Relaxed structures from a DFT study of a vacancy of Ga next to a vacancy of N in GaN (P63mc)

They can include metastable forms, forms that only their symmetry keeps from distorting, and reference structures, such as a clean host or a free molecule. Many lattices were held, and may come from another functional. Learned potentials proposed many of the starting structures, and made any amorphous part.

A supercell with the defect (77 Ga and 77 N atoms, charge -2), relaxed in r2SCAN:
154
Lattice="11.1438 -2.7574 5.1846 -1.592 -8.2721 10.3692 6.3679 -5.5148 -10.3692" pbc="T T T"
N 7.937 -6.403 -8.41
Ga 6.368 -7.349 -7.781
N 6.364 -7.358 -5.824
N 9.536 -7.351 -5.824
N 12.702 -7.342 -5.815
N 4.785 -4.593 -5.825
Ga 6.369 -9.197 -5.176
Ga 4.778 -6.434 -5.182
Ga 7.949 -6.431 -5.188
Ga 11.133 -6.434 -5.185
N 6.373 -9.196 -3.242
N 9.558 -9.189 -3.233
N 12.745 -9.187 -3.235
N 15.942 -9.157 -3.226
N 4.777 -6.439 -3.226
N 7.961 -6.434 -3.231
N 11.156 -6.434 -3.228
N 3.187 -3.678 -3.23
N 6.366 -3.677 -3.214
Ga 7.954 -10.116 -2.589
Ga 11.151 -10.106 -2.593
Ga 14.346 -10.088 -2.599
Ga 6.367 -7.374 -2.575
Ga 9.556 -7.354 -2.59
Ga 12.765 -7.35 -2.598
Ga 16.024 -7.293 -2.625
Ga 4.772 -4.602 -2.58
Ga 7.959 -4.599 -2.583
Ga 4.774 -10.134 -2.523
N 6.484 -12.935 -0.666
N 4.777 -9.981 -0.666
N 7.976 -10.106 -0.639
N 11.156 -10.104 -0.638
N 14.334 -10.108 -0.644
N 3.161 -7.337 -0.628
N 6.397 -7.337 -0.627
N 9.563 -7.348 -0.637
N 12.745 -7.35 -0.641
N 4.783 -4.61 -0.629
N 7.969 -4.587 -0.635
N 11.146 -4.594 -0.646
N 3.193 -1.872 -0.627
Ga 7.917 -11.964 -0.015
Ga 14.338 -11.952 0.003
Ga 11.156 -11.949 0.003
Ga 3.217 -9.231 -0.016
Ga 6.337 -9.23 -0.016
Ga 9.549 -9.195 -0.003
Ga 12.745 -9.189 0.003
Ga 4.779 -6.461 -0.007
Ga 7.967 -6.428 0.007
Ga 11.152 -6.431 0.001
Ga 14.336 -6.431 -0.002
Ga 3.189 -3.688 0.002
Ga 6.37 -3.678 0.008
Ga 1.582 -0.876 -0.017
N 14.32 -11.954 1.94
N 9.554 -3.682 1.943
N 9.544 -14.705 1.954
N 7.915 -11.948 1.96
N 11.128 -11.947 1.957
N 3.2 -9.229 1.959
N 6.349 -9.231 1.96
N 9.549 -9.193 1.954
N 12.738 -9.194 1.955
N 1.595 -6.445 1.956
N 4.774 -6.441 1.954
N 7.953 -6.444 1.961
N 11.145 -6.439 1.953
N 3.179 -3.672 1.959
N 6.369 -3.677 1.961
Ga 9.524 -12.867 2.586
Ga 12.735 -12.872 2.596
Ga 6.258 -12.809 2.556
Ga 4.773 -10.234 2.56
Ga 7.953 -10.115 2.585
Ga 11.143 -10.112 2.593
Ga 14.33 -10.131 2.607
Ga 3.193 -7.38 2.588
Ga 6.355 -7.379 2.586
Ga 9.551 -7.353 2.593
Ga 12.737 -7.354 2.597
Ga 1.592 -4.601 2.593
Ga 4.775 -4.597 2.592
Ga 7.971 -4.591 2.609
Ga 11.143 -4.586 2.597
Ga 3.168 -1.818 2.588
Ga 6.375 -1.828 2.603
N 14.212 -15.69 4.518
N 6.352 -12.863 4.541
N 9.539 -12.865 4.544
N 12.722 -12.863 4.545
N 1.59 -10.109 4.544
N 4.769 -10.127 4.544
N 7.956 -10.111 4.545
N 11.136 -10.111 4.547
N 3.183 -7.358 4.542
N 6.359 -7.368 4.545
N 9.55 -7.361 4.547
N 12.729 -7.353 4.549
N 1.594 -4.598 4.54
N 4.775 -4.598 4.547
N 11.142 -4.607 4.545
N 7.952 -4.627 4.557
Ga 12.78 -14.719 5.167
Ga 4.772 -11.952 5.207
Ga 7.95 -11.951 5.174
Ga 11.146 -11.957 5.177
Ga 3.182 -9.194 5.185
Ga 6.358 -9.202 5.177
Ga 9.548 -9.195 5.184
Ga 12.731 -9.19 5.185
Ga 1.587 -6.438 5.189
Ga 4.773 -6.437 5.184
Ga 7.953 -6.442 5.183
Ga 11.141 -6.424 5.181
Ga 3.183 -3.676 5.182
Ga 6.382 -3.667 5.172
Ga 9.564 -3.629 5.167
N 12.777 -14.704 7.143
N 11.144 -11.951 7.134
N 7.956 -11.95 7.132
N 3.181 -9.189 7.141
N 6.365 -9.191 7.135
N 9.551 -9.192 7.135
N 1.593 -6.43 7.125
N 4.777 -6.432 7.137
N 7.966 -6.425 7.139
N 11.145 -6.435 7.137
Ga 9.551 -12.867 7.774
Ga 12.74 -12.871 7.772
Ga 1.578 -10.101 7.794
Ga 4.769 -10.106 7.787
Ga 7.958 -10.109 7.776
Ga 11.143 -10.114 7.776
Ga 9.554 -7.351 7.777
Ga -0.019 -7.34 7.847
Ga 3.169 -7.344 7.793
Ga 6.369 -7.347 7.778
N 4.776 -10.111 9.735
N 7.962 -10.106 9.721
N 11.142 -10.111 9.722
N 6.382 -7.351 9.723
N 9.558 -7.355 9.722
N 3.218 -7.344 9.741
Ga 7.966 -11.939 10.377
Ga 11.143 -11.946 10.379
Ga 3.172 -9.185 10.366
Ga 6.37 -9.189 10.375
Ga 9.552 -9.191 10.388
N 11.139 -11.952 12.313
N 6.364 -9.187 12.31
N 9.55 -9.193 12.312
Ga 7.975 -10.1 13.03
